Relaxed structures from a DFT study of interstitial B at the (131) twin boundary in C54 TiSi2

They can include metastable forms and reference structures, such as a clean host or a free molecule. Learned potentials proposed many of the starting structures, and made any amorphous part.

A bicrystal and its third vector (1 B, 96 Si and 48 Ti atoms), relaxed in r2SCAN:
145
Lattice="6.2638 7.4844 -0.0013 -3.5063 7.4844 -0.0106 0.0261 -0.0265 27.5611" pbc="T T T"
Ti 1.402 2.968 0.412
Si 0.34 5.361 0.405
Si -0.9 8.067 0.437
Si 3.985 8.066 0.448
Ti 2.781 10.452 0.41
Si 1.719 12.846 0.393
Si 0.21 0.78 0.932
Si 1.588 8.265 0.931
Ti -2.138 5.875 0.965
Ti 2.746 5.875 0.961
Si -1.055 3.396 1.126
Si 0.323 10.878 1.11
Ti 0.25 6.979 2.629
Ti 5.137 6.977 2.629
Si 1.451 4.507 2.736
Si -0.924 9.438 2.662
Si 3.962 9.437 2.673
Si 2.831 11.989 2.735
Ti 0.148 2.381 3.242
Si -0.999 4.836 3.239
Si 3.887 4.833 3.23
Ti 1.526 9.863 3.225
Si -2.196 7.374 3.301
Si 2.688 7.372 3.296
Ti 2.598 3.519 4.988
Si 1.421 5.991 4.965
Si 0.27 8.518 5.002
Si 5.157 8.522 5.021
Ti 3.98 11.004 4.998
Si 2.803 13.48 4.967
Ti -1.022 6.384 5.548
Ti 3.862 6.385 5.536
Si -2.177 8.858 5.504
Si 2.708 8.853 5.508
Si 0.16 3.904 5.586
Si 1.534 11.387 5.557
Si -1.115 2.497 7.228
Si 0.256 9.979 7.198
Si -2.281 5.04 7.305
Si 2.584 5.048 7.288
Ti -3.442 7.517 7.264
Ti 1.438 7.515 7.276
Si 0.152 5.386 7.823
Ti 2.698 10.378 7.823
Si 1.522 12.877 7.753
Ti 1.323 2.9 7.856
Si -1.001 7.911 7.852
Si 3.881 7.903 7.872
Ti -1.103 4.02 9.545
Si 2.607 6.499 9.538
Si -2.26 6.565 9.55
Si 1.404 9.021 9.547
Ti 0.243 11.51 9.473
Si 0.023 1.553 9.583
Si 2.758 11.985 9.967
Si -1.034 9.374 10.105
Si 3.83 9.391 10.088
Si 1.331 4.405 10.169
Ti 0.165 6.876 10.207
Ti 5.037 6.902 10.196
Si 1.411 10.959 11.541
Si 0.05 3.072 11.881
Ti -2.286 8.02 11.907
Ti 2.621 8.043 11.918
Si -1.144 5.52 11.997
Si 3.731 5.66 12.057
Si 0.118 8.315 12.312
Si 5.066 8.527 12.263
Si 2.714 13.248 12.327
Si 1.335 5.757 12.36
Ti 3.788 10.84 12.449
Ti 2.536 3.374 12.46
B 1.309 9.748 13.018
Si 1.101 2.068 14.196
Ti 0.014 4.47 14.195
Si -1.192 6.864 14.238
Ti 1.383 11.919 14.152
Si 3.699 6.881 14.262
Si 2.575 9.544 14.504
Si 2.601 14.13 14.699
Si 1.214 6.623 14.764
Ti 0.07 9.048 14.816
Ti 4.996 9.041 14.803
Si 2.464 4.029 14.943
Si 3.865 11.572 14.914
Ti -2.332 7.942 16.423
Si -1.148 5.48 16.507
Si 3.743 5.481 16.477
Ti 2.551 7.924 16.476
Si -0.014 2.933 16.558
Si 1.353 10.415 16.603
Ti 1.29 5.057 17.058
Si 0.108 7.547 17.13
Si 5.009 7.54 17.124
Si -1.091 10.087 17.058
Si 3.815 10.09 17.061
Ti 2.672 12.542 17.067
Si 0.011 1.445 18.798
Ti -1.166 3.919 18.814
Si -2.345 6.401 18.845
Si 2.541 6.394 18.848
Si 1.386 8.93 18.795
Ti 0.212 11.404 18.803
Si 0.103 6.063 19.348
Si 4.989 6.067 19.337
Si 1.276 3.531 19.412
Ti -1.054 8.534 19.369
Ti 3.834 8.535 19.37
Si 2.657 11.02 19.414
Si 2.553 4.938 21.05
Si 3.933 12.422 21.047
Ti 1.376 7.407 21.102
Si 0.211 9.881 21.122
Si 5.097 9.881 21.129
Ti 2.756 14.893 21.085
Si 1.28 2.053 21.639
Si 2.659 9.537 21.637
Ti 0.113 4.537 21.67
Si -1.065 7.017 21.709
Si 3.821 7.018 21.702
Ti 1.493 12.02 21.657
Ti 2.553 3.409 23.363
Si 1.401 5.893 23.396
Si 0.206 8.411 23.36
Si 5.092 8.41 23.369
Ti 3.932 10.891 23.364
Si 2.78 13.379 23.392
Si -1.032 5.536 23.897
Si 3.854 5.537 23.894
Si 1.486 10.504 23.949
Si 0.108 3.018 23.962
Ti -2.23 8.032 23.981
Ti 2.656 8.032 23.989
Si 1.378 4.327 25.671
Ti 0.158 6.858 25.746
Ti 5.044 6.859 25.745
Si 2.757 11.809 25.67
Si -0.945 9.321 25.793
Si 3.94 9.319 25.804
Si -2.295 6.384 26.028
Si 2.591 6.384 26.024
Si 0.09 1.632 26.136
Si 1.467 9.117 26.122
Ti -1.046 4.008 26.22
Ti 0.333 11.494 26.206

A bicrystal and its third vector (96 Si and 48 Ti atoms), relaxed in r2SCAN:
144
Lattice="6.2638 7.4844 0 -3.5063 7.4844 0 0 0 27.4616" pbc="T T T"
Ti 1.403 2.965 0.411
Si 0.339 5.358 0.403
Si -0.9 8.064 0.447
Si 3.985 8.064 0.447
Ti 2.781 10.45 0.411
Si 1.718 12.843 0.403
Si 0.209 0.778 0.932
Si 1.588 8.262 0.932
Ti -2.139 5.873 0.965
Ti 2.746 5.873 0.965
Si -1.056 3.394 1.124
Si 0.323 10.879 1.124
Ti 0.249 6.974 2.626
Ti 5.134 6.974 2.626
Si 1.45 4.503 2.735
Si -0.924 9.433 2.673
Si 3.961 9.433 2.673
Si 2.829 11.987 2.735
Ti 0.148 2.377 3.238
Si -0.999 4.831 3.233
Si 3.886 4.831 3.233
Ti 1.526 9.861 3.238
Si -2.198 7.369 3.3
Si 2.687 7.369 3.3
Ti 2.599 3.517 4.993
Si 1.421 5.992 4.971
Si 0.268 8.521 5.018
Si 5.153 8.521 5.018
Ti 3.977 11.002 4.993
Si 2.8 13.476 4.971
Ti -1.024 6.382 5.542
Ti 3.861 6.382 5.542
Si -2.178 8.854 5.512
Si 2.707 8.854 5.512
Si 0.157 3.902 5.574
Si 1.535 11.386 5.574
Si -1.121 2.497 7.218
Si 0.258 9.981 7.218
Si -2.288 5.039 7.302
Si 2.597 5.039 7.302
Ti -3.45 7.511 7.272
Ti 1.435 7.511 7.272
Ti 1.319 2.898 7.839
Si 0.151 5.382 7.807
Ti 2.698 10.382 7.839
Si 1.529 12.866 7.807
Si -1.009 7.903 7.874
Si 3.876 7.903 7.874
Ti -1.122 4.027 9.533
Si -2.281 6.507 9.538
Si 2.604 6.507 9.538
Ti 0.257 11.511 9.533
Si 0.03 1.54 9.564
Si 1.409 9.024 9.564
Si 1.324 4.416 10.13
Si -1.043 9.382 10.066
Si 3.842 9.382 10.066
Si 2.702 11.9 10.13
Ti 0.155 6.886 10.161
Ti 5.04 6.886 10.161
Si 0.054 3.11 11.841
Si 1.433 10.594 11.841
Ti -2.233 8.061 11.916
Ti 2.652 8.061 11.916
Si -1.13 5.6 11.974
Si 3.755 5.6 11.974
Si 0.22 8.536 12.195
Si 5.105 8.536 12.195
Si 1.342 5.801 12.305
Si 2.721 13.286 12.305
Ti 2.478 3.426 12.388
Ti 3.857 10.91 12.388
Si 1.039 2.126 14.133
Ti -0.024 4.519 14.142
Si 2.418 9.611 14.133
Ti 1.355 12.004 14.142
Si -1.227 6.905 14.178
Si 3.658 6.905 14.178
Si 1.169 6.706 14.663
Ti 0.012 9.096 14.696
Ti 4.897 9.096 14.696
Si 2.548 14.191 14.663
Si 2.434 4.09 14.855
Si 3.813 11.574 14.855
Si -1.204 5.536 16.404
Si 3.681 5.536 16.404
Ti -2.377 7.995 16.357
Ti 2.508 7.995 16.357
Si -0.072 2.981 16.466
Si 1.307 10.466 16.466
Ti 1.231 5.108 16.969
Si 0.071 7.6 17.03
Si 4.956 7.6 17.03
Si -1.128 10.138 16.964
Si 3.757 10.138 16.964
Ti 2.61 12.592 16.969
Si -0.042 1.493 18.702
Ti -1.22 3.967 18.724
Si -2.396 6.448 18.749
Si 2.489 6.448 18.749
Si 1.336 8.977 18.702
Ti 0.159 11.451 18.724
Si 0.051 6.115 19.243
Si 4.936 6.115 19.243
Si 1.222 3.583 19.305
Ti -1.104 8.586 19.273
Ti 3.781 8.586 19.273
Si 2.601 11.067 19.305
Si 2.5 4.988 20.948
Si 3.878 12.472 20.948
Ti 1.322 7.457 21.003
Ti 6.207 7.457 21.003
Si 0.16 9.93 21.033
Si 5.045 9.93 21.033
Si 1.228 2.102 21.538
Si 2.607 9.587 21.538
Ti 0.06 4.587 21.57
Si -1.119 7.065 21.605
Si 3.766 7.065 21.605
Ti 1.438 12.071 21.57
Ti 2.501 3.457 23.264
Si 1.348 5.944 23.295
Si 0.154 8.462 23.269
Si 5.039 8.462 23.269
Ti 3.879 10.942 23.264
Si 2.727 13.429 23.295
Si -1.085 5.586 23.796
Si 3.8 5.586 23.796
Si 0.055 3.068 23.86
Ti -2.283 8.082 23.892
Ti 2.602 8.082 23.892
Si 1.434 10.553 23.86
Si 1.325 4.375 25.572
Ti 0.106 6.908 25.647
Ti 4.991 6.908 25.647
Si 2.704 11.859 25.572
Si -0.997 9.369 25.705
Si 3.888 9.369 25.705
Si -2.348 6.432 25.926
Si 2.537 6.432 25.926
Si 0.036 1.683 26.036
Si 1.415 9.167 26.036
Ti -1.099 4.059 26.118
Ti 0.28 11.543 26.118

A bicrystal and its third vector (48 Si and 24 Ti atoms), relaxed in r2SCAN:
72
Lattice="4.885 0 0 1.3787 7.4844 0 0 0 27.476" pbc="T T T"
Si 2.606 0.581 0.447
Ti 1.402 2.967 0.41
Si 5.225 5.361 0.401
Si 0.21 0.781 0.936
Ti 2.747 5.876 0.968
Si 3.828 3.396 1.123
Ti 5.134 6.976 2.628
Si 2.582 1.952 2.674
Si 1.45 4.505 2.735
Ti 5.032 2.378 3.241
Si 3.885 4.832 3.235
Si 2.687 7.369 3.301
Si 3.775 1.037 5.019
Ti 2.599 3.519 4.996
Si 1.422 5.993 4.975
Si 1.328 1.372 5.517
Ti 3.861 6.384 5.546
Si 5.042 3.903 5.578
Si 3.765 2.499 7.223
Ti 0.059 0.028 7.276
Si 2.599 5.039 7.306
Ti 1.32 2.898 7.842
Si 5.037 5.383 7.812
Si 2.5 0.42 7.878
Ti 3.766 4.029 9.539
Si 2.607 6.508 9.543
Si 4.918 1.541 9.568
Si 2.467 1.9 10.072
Si 1.326 4.417 10.134
Ti 5.043 6.888 10.167
Si 4.942 3.11 11.844
Ti 1.277 0.576 11.92
Si 3.757 5.599 11.979
Si 3.731 1.052 12.205
Si 1.345 5.802 12.313
Ti 2.481 3.425 12.394
Si 1.039 2.124 14.139
Ti 4.862 4.518 14.148
Si 3.658 6.903 14.185
Ti 3.517 1.609 14.706
Si 6.054 6.704 14.674
Si 2.435 4.088 14.861
Ti 1.13 0.509 16.366
Si 3.682 5.533 16.412
Si 4.814 2.979 16.473
Si 3.577 0.115 17.039
Si 2.378 2.652 16.973
Ti 1.232 5.106 16.979
Si 4.842 1.491 18.712
Ti 3.665 3.966 18.734
Si 2.489 6.448 18.757
Ti 2.402 1.101 19.284
Si 1.222 3.582 19.316
Si 4.936 6.112 19.255
Si 3.665 2.445 21.044
Si 2.498 4.985 20.961
Ti 6.204 7.456 21.014
Si 1.227 2.101 21.55
Ti 4.944 4.586 21.58
Si 3.764 7.065 21.616
Si 3.657 0.976 23.281
Ti 2.497 3.455 23.277
Si 1.346 5.943 23.306
Si 3.797 5.584 23.81
Ti 1.221 0.596 23.905
Si 4.937 3.067 23.872
Si 1.322 4.374 25.582
Si 2.507 1.886 25.717
Ti 4.987 6.908 25.658
Si 2.533 6.432 25.943
Si 4.919 1.683 26.051
Ti 3.783 4.06 26.132
